Relaxed point defects in Ti2AlN (P63/mmc)

Each is one defect in a periodic cell, named by the atoms that it adds and removes. Nearby atoms may have rearranged, and its site needn't be the most stable one. Unless it was free, the lattice is the bulk crystal's, which may come from another functional.

One N vacancy (Al24N23Ti48), relaxed in r2SCAN:
95
Lattice="-8.929 -5.1552 0 8.929 -5.1552 0 0 0 13.622" pbc="T T T"
N -1.491 -7.728 0
N 1.491 -7.728 0
N -5.948 -5.155 0
N -2.976 -5.155 0
N 0 -5.155 0
N 2.976 -5.155 0
N 5.948 -5.155 0
N -4.465 -2.578 0
N -1.491 -2.582 0
N 1.491 -2.582 0
N 4.465 -2.578 0
Ti -2.976 -6.877 1.16
Ti 0 -6.895 1.154
Ti 2.976 -6.877 1.16
Ti -7.411 -4.279 1.185
Ti -4.468 -4.295 1.16
Ti -1.486 -4.294 1.16
Ti 1.486 -4.294 1.16
Ti 4.468 -4.295 1.16
Ti 7.411 -4.279 1.185
Ti 0 -1.753 1.185
Ti -2.958 -1.708 1.154
Ti 2.958 -1.708 1.154
Al 0 -8.6 3.413
Al -4.474 -6.011 3.404
Al -1.486 -6.024 3.404
Al 1.486 -6.024 3.404
Al 4.474 -6.011 3.404
Al -5.961 -3.441 3.406
Al -2.969 -3.431 3.404
Al 0 -3.427 3.406
Al 2.969 -3.431 3.404
Al 5.961 -3.441 3.406
Al -1.481 -0.855 3.413
Al 1.481 -0.855 3.413
Ti -2.977 -6.873 5.645
Ti 0 -6.871 5.648
Ti 2.977 -6.873 5.645
Ti -7.44 -4.295 5.645
Ti -4.464 -4.296 5.645
Ti -1.489 -4.297 5.645
Ti 1.489 -4.297 5.645
Ti 4.464 -4.296 5.645
Ti 7.44 -4.295 5.645
Ti -2.978 -1.719 5.648
Ti 0 -1.72 5.645
Ti 2.978 -1.719 5.648
N -1.489 -7.731 6.811
N 1.489 -7.731 6.811
N -5.951 -5.155 6.811
N -2.976 -5.155 6.811
N 0 -5.155 6.811
N 2.976 -5.155 6.811
N 5.951 -5.155 6.811
N -4.465 -2.578 6.811
N -1.489 -2.579 6.811
N 1.489 -2.579 6.811
N 4.465 -2.578 6.811
N 0 0 6.811
Ti 0 -8.591 7.977
Ti -4.464 -6.014 7.977
Ti -1.489 -6.014 7.977
Ti 1.489 -6.014 7.977
Ti 4.464 -6.014 7.977
Ti -5.951 -3.436 7.974
Ti -2.977 -3.437 7.977
Ti 0 -3.439 7.974
Ti 2.977 -3.437 7.977
Ti 5.951 -3.436 7.974
Ti -1.489 -0.86 7.977
Ti 1.489 -0.86 7.977
Al -2.969 -6.88 10.218
Al 0 -6.883 10.216
Al 2.969 -6.88 10.218
Al -7.448 -4.3 10.209
Al -4.474 -4.299 10.218
Al -1.486 -4.286 10.218
Al 1.486 -4.286 10.218
Al 4.474 -4.299 10.218
Al 7.448 -4.3 10.209
Al -2.968 -1.714 10.216
Al 0 -1.71 10.209
Al 2.968 -1.714 10.216
Ti 0 -8.558 12.437
Ti -1.518 -0.876 12.437
Ti 1.518 -0.876 12.437
Ti -4.468 -6.015 12.462
Ti -1.486 -6.017 12.462
Ti 1.486 -6.017 12.462
Ti 4.468 -6.015 12.462
Ti -5.971 -3.447 12.468
Ti -2.976 -3.434 12.462
Ti 0 -3.415 12.468
Ti 2.976 -3.434 12.462
Ti 5.971 -3.447 12.468
